Relaxed structures: I-42d AgGaSe2(110) on Fm-3m CaF2(111)

2 cells of AgGaSe2(110) on 7 of CaF2(111), with [1-1-1] along [1-21]; the film is strained by +0.3% and −4.0% in the plane and +2.0% along its normal. The learned potential PET-MAD placed the film on the substrate, for up to three pairs of terminations. DFT then relaxed up to 6 Å on each side of the interface, with the rest of the substrate held and the rest of the film rigid, and the same atoms of each slab alone.

The interface (22 Ag, 42 Ca, 84 F, 22 Ga and 44 Se atoms), relaxed in r2SCAN+rVV10:
214
Lattice="0 6.6465 0 -13.4308 -3.3233 0 0 0 56" pbc="T T F"
F -13.427 -3.321 7.13
F -11.508 0.002 7.13
F -7.67 0.002 7.13
F -3.833 0.002 7.13
F -9.589 3.325 7.13
F -5.752 3.325 7.13
F -1.914 3.325 7.13
Ca -11.51 -2.217 7.939
Ca -13.429 1.106 7.939
Ca -9.591 1.106 7.939
Ca -5.754 1.106 7.939
Ca -1.917 1.106 7.939
Ca -7.673 4.429 7.939
Ca -3.835 4.429 7.939
F -13.426 -1.108 8.729
F -9.589 -1.108 8.729
F -5.752 -1.108 8.729
F -11.508 2.216 8.729
F -7.67 2.216 8.729
F -3.833 2.216 8.729
F -1.914 5.539 8.729
F -11.512 -2.216 10.272
F -9.593 1.107 10.272
F -5.756 1.107 10.272
F -1.918 1.107 10.272
F -7.674 4.431 10.272
F -3.837 4.431 10.272
F 0 4.43 10.272
Ca -9.597 -1.108 11.056
Ca -5.76 -1.108 11.056
Ca -11.516 2.215 11.056
Ca -7.678 2.215 11.056
Ca -3.841 2.215 11.056
Ca -0.004 2.215 11.056
Ca -1.922 5.538 11.056
F -11.512 -0.002 11.844
F -7.675 -0.002 11.844
F -3.837 -0.002 11.844
F -9.593 3.322 11.844
F -5.756 3.322 11.844
F -1.919 3.322 11.844
F 0 6.645 11.844
F -9.593 -1.108 13.415
F -5.756 -1.108 13.415
F -11.512 2.216 13.415
F -7.675 2.216 13.415
F -3.837 2.216 13.415
F 0 2.215 13.415
F -1.919 5.539 13.415
Ca -11.512 0 14.199
Ca -7.675 0 14.199
Ca -3.837 0 14.199
Ca 0 0 14.199
Ca -9.593 3.323 14.199
Ca -5.756 3.323 14.199
Ca -1.919 3.323 14.199
F -11.512 -2.216 14.982
F -9.593 1.108 14.982
F -5.756 1.108 14.982
F -1.919 1.108 14.982
F -7.675 4.431 14.982
F -3.837 4.431 14.982
F 0 4.431 14.982
F -11.512 0 16.549
F -7.675 0 16.549
F -3.837 0 16.549
F 0 0 16.549
F -9.593 3.323 16.549
F -5.756 3.323 16.549
F -1.919 3.323 16.549
Ca -11.512 -2.216 17.332
Ca -9.593 1.108 17.332
Ca -5.756 1.108 17.332
Ca -1.919 1.108 17.332
Ca -7.675 4.431 17.332
Ca -3.837 4.431 17.332
Ca 0 4.431 17.332
F -9.593 -1.108 18.115
F -5.756 -1.108 18.115
F -11.512 2.216 18.115
F -7.675 2.216 18.115
F -3.837 2.216 18.115
F 0 2.215 18.115
F -1.919 5.539 18.115
F -11.527 -2.215 19.675
F -13.425 1.109 19.675
F -9.618 1.118 19.692
F -5.751 1.109 19.663
F -1.895 1.117 19.697
F -7.674 4.411 19.667
F -3.837 4.397 19.668
Ca -5.745 -1.131 20.426
Ca -9.6 -1.081 20.452
Ca -11.493 2.211 20.471
Ca -7.684 2.201 20.463
Ca -3.831 2.197 20.473
Ca -0.035 2.202 20.487
Ca -1.91 5.556 20.467
F -7.663 -0.012 21.171
F -3.822 -0.041 21.181
F -9.591 3.404 21.231
F -11.602 -0.044 21.262
F -5.78 3.247 21.273
F -13.349 3.273 21.291
F -1.917 3.414 21.272
F -5.744 -1.083 22.666
F -9.576 -0.865 22.816
F -7.845 2.088 22.841
F -3.721 2.075 22.761
F -11.303 2.072 22.863
F -0.254 2.097 22.882
F -1.885 5.751 22.873
Ca -7.553 -0.073 23.536
Ca -9.543 3.511 23.544
Ca -11.645 -0.073 23.559
Ca -3.909 -0.057 23.579
Ca -13.295 3.219 23.611
Ca -5.774 3.19 23.57
Ca -1.98 3.461 23.616
F -11.519 -2.211 23.932
F -3.969 4.353 24.004
F -7.561 4.424 24.096
F -5.738 1.027 24.274
F -13.411 1.077 24.29
F -2.363 1.799 25.124
F -9.614 3.965 25.729
Se -9.488 0.697 25.965
Se -2.63 5.505 26.299
Se -13.055 -2.115 26.713
Ga -2.026 1.035 26.848
Se -6.487 3.056 26.764
Ga -8.883 2.794 26.94
Ag -11.702 0.126 27.127
Ag -4.937 5.212 27.278
Ag -9.102 -0.389 28.389
Se -3.15 2.219 28.591
Ga -5.562 2.012 28.695
Ga -12.238 -3.028 28.797
Ag -2.316 4.78 28.801
Se -6.464 -0.203 28.938
Se -13.069 1.369 28.944
Se -9.835 3.756 28.9
Se -13.06 -1.956 30.8
Se -6.24 3.041 30.78
Ga -5.657 -1.3 30.941
Ag -2.232 1.271 30.854
Ga -12.311 0.315 30.977
Se -9.9 0.329 31.006
Ag -8.79 2.69 31.095
Se -3.25 5.497 31.116
Se -6.585 -0.392 32.953
Se -13.301 1.27 32.953
Ag -12.315 -2.955 33.134
Ga -8.985 -0.51 33.081
Ag -5.6 2.03 33.134
Ga -2.27 4.475 33.081
Se -2.999 2.205 33.227
Se -9.714 3.867 33.227
Se -9.71 0.543 35.126
Se -2.995 5.528 35.126
Ag -5.595 -1.296 35.222
Ag -12.31 0.366 35.222
Ga -2.272 1.153 35.269
Ga -8.988 2.815 35.269
Se -13.302 -2.052 35.399
Se -6.586 2.932 35.399
Se -3.228 2.1 37.269
Se -9.943 3.762 37.269
Ga -12.343 -3.002 37.397
Ag -8.958 -0.462 37.45
Ga -5.628 1.983 37.397
Ag -2.242 4.523 37.45
Se -6.356 -0.287 37.542
Se -13.072 1.375 37.542
Se -13.068 -1.95 39.441
Se -6.352 3.035 39.441
Ag -2.237 1.197 39.538
Ag -8.953 2.858 39.538
Ga -5.63 -1.339 39.585
Ga -12.346 0.323 39.585
Se -9.944 0.44 39.715
Se -3.229 5.425 39.715
Se -6.585 -0.392 41.584
Se -13.301 1.27 41.584
Ga -8.985 -0.51 41.712
Ga -2.27 4.475 41.712
Ag -12.315 -2.955 41.765
Ag -5.6 2.03 41.765
Se -2.999 2.205 41.857
Se -9.714 3.867 41.857
Ag -5.534 -1.307 43.795
Ag -12.249 0.355 43.795
Se -9.649 0.521 43.812
Se -2.933 5.506 43.812
Ga -2.248 1.154 43.882
Ga -8.964 2.816 43.882
Se -13.281 -2.069 44.031
Se -6.565 2.916 44.031
Se -3.229 2.191 45.813
Se -9.944 3.853 45.813
Ga -5.623 1.894 46.023
Ga -12.338 3.555 46.023
Se -6.448 -0.36 46.108
Se -13.163 1.302 46.108
Ag -9.164 -0.289 46.388
Ag -2.449 4.696 46.388
Ag -2.056 0.768 47.64
Ag -8.771 2.43 47.64
Ga -11.888 0.034 47.658
Ga -5.173 5.019 47.658
Se -12.917 -2.067 48.106
Se -6.202 2.918 48.106
Se -9.94 0.438 48.786
Se -3.225 5.423 48.786

The strained slab of I-42d AgGaSe2(110) alone (22 Ag, 22 Ga and 44 Se atoms), relaxed in r2SCAN+rVV10:
88
Lattice="0 6.6465 0 -13.4308 -3.3233 0 0 0 35.84" pbc="T T F"
Se -9.653 0.565 6.54
Se -2.937 5.551 6.54
Se -13.198 -2.188 7.246
Se -6.482 2.797 7.246
Ag -11.851 0.091 7.711
Ga -2.061 0.668 7.71
Ga -8.776 2.33 7.71
Ag -5.135 5.077 7.711
Ag -9.129 -0.218 8.986
Ag -2.414 4.767 8.986
Se -3.147 2.169 9.201
Se -9.863 3.831 9.201
Ga -5.564 1.935 9.276
Ga -12.279 3.596 9.276
Se -6.464 -0.283 9.5
Se -13.18 1.378 9.5
Se -13.047 -1.995 11.316
Se -6.331 2.99 11.316
Ag -2.218 1.13 11.446
Ag -8.934 2.791 11.446
Ga -5.642 -1.378 11.478
Ga -12.358 0.283 11.478
Se -9.943 0.36 11.537
Se -3.228 5.345 11.537
Se -6.594 -0.423 13.458
Se -13.309 1.239 13.458
Ag -12.324 -2.986 13.639
Ga -8.994 -0.541 13.586
Ag -5.609 1.999 13.639
Ga -2.279 4.444 13.586
Se -3.007 2.174 13.732
Se -9.723 3.836 13.732
Se -9.719 0.512 15.631
Se -3.003 5.497 15.631
Ag -5.604 -1.327 15.727
Ag -12.319 0.335 15.727
Ga -2.281 1.123 15.774
Ga -8.996 2.784 15.774
Se -13.31 -2.083 15.904
Se -6.595 2.902 15.904
Se -3.236 2.07 17.774
Se -9.952 3.731 17.774
Ga -12.352 -3.033 17.902
Ga -5.636 1.952 17.902
Ag -8.966 -0.493 17.955
Se -6.365 -0.318 18.047
Se -13.08 1.344 18.047
Ag -2.251 4.492 17.955
Se -13.076 -1.98 19.946
Se -6.361 3.005 19.946
Ag -2.246 1.166 20.043
Ag -8.961 2.828 20.043
Ga -5.639 -1.37 20.09
Ga -12.354 0.292 20.09
Se -9.953 0.409 20.22
Se -3.237 5.394 20.22
Se -6.594 -0.423 22.089
Se -13.309 1.239 22.089
Ga -8.994 -0.541 22.217
Ga -2.279 4.444 22.217
Ag -12.324 -2.986 22.27
Ag -5.609 1.999 22.27
Se -3.007 2.174 22.362
Se -9.723 3.836 22.362
Ag -5.542 -1.338 24.3
Ag -12.258 0.324 24.3
Se -9.657 0.49 24.317
Se -2.942 5.475 24.317
Ga -2.257 1.123 24.387
Ga -8.972 2.785 24.387
Se -13.289 -2.1 24.536
Se -6.574 2.885 24.536
Se -3.238 2.16 26.318
Se -9.953 3.822 26.318
Ga -5.632 1.863 26.528
Ga -12.347 3.524 26.528
Se -6.456 -0.391 26.613
Se -13.171 1.271 26.613
Ag -9.173 -0.32 26.893
Ag -2.457 4.665 26.893
Ag -2.064 0.737 28.145
Ag -8.78 2.399 28.145
Ga -11.897 0.003 28.163
Ga -5.181 4.988 28.163
Se -12.926 -2.098 28.612
Se -6.211 2.887 28.612
Se -9.949 0.407 29.291
Se -3.234 5.392 29.291
